Relaxed structures from a DFT study of these cases:
- cleavage on the (11-20) plane of WC (P-6m2); WC-type structure
- the (11-20) surface of WC (P-6m2); WC-type structure, cut between atomic planes 1.46 Å apart, with W and C outermost on both sides

They can include metastable forms, forms that only their symmetry keeps from distorting, and reference structures, such as a clean host or a free molecule. Many lattices were held, and may come from another functional. Learned potentials proposed many of the starting structures, and made any amorphous part.

A slab (11 C and 11 W atoms, net moment 0.5 μB), relaxed in r2SCAN with the first 6 atoms held:
22
Lattice="2.8356 0 0 0 5.0434 0 0 0 27.1" pbc="T T F"
W 0 0 12.074
C 1.418 3.362 12.074
C 1.418 0.841 13.53
W 0 2.522 13.53
W 0 0 14.985
C 1.418 3.362 14.985
C 1.418 3.494 6.417
W 0 4.948 6.354
C 1.418 0.858 7.699
W 0 2.524 7.705
W 0 0.003 9.17
C 1.418 3.363 9.171
C 1.418 0.84 10.621
W 0 2.519 10.617
C 1.418 0.84 16.438
W 0 2.519 16.442
W 0 0.003 17.889
C 1.418 3.363 17.888
C 1.418 0.858 19.36
W 0 2.524 19.354
C 1.418 3.494 20.642
W 0 4.948 20.705
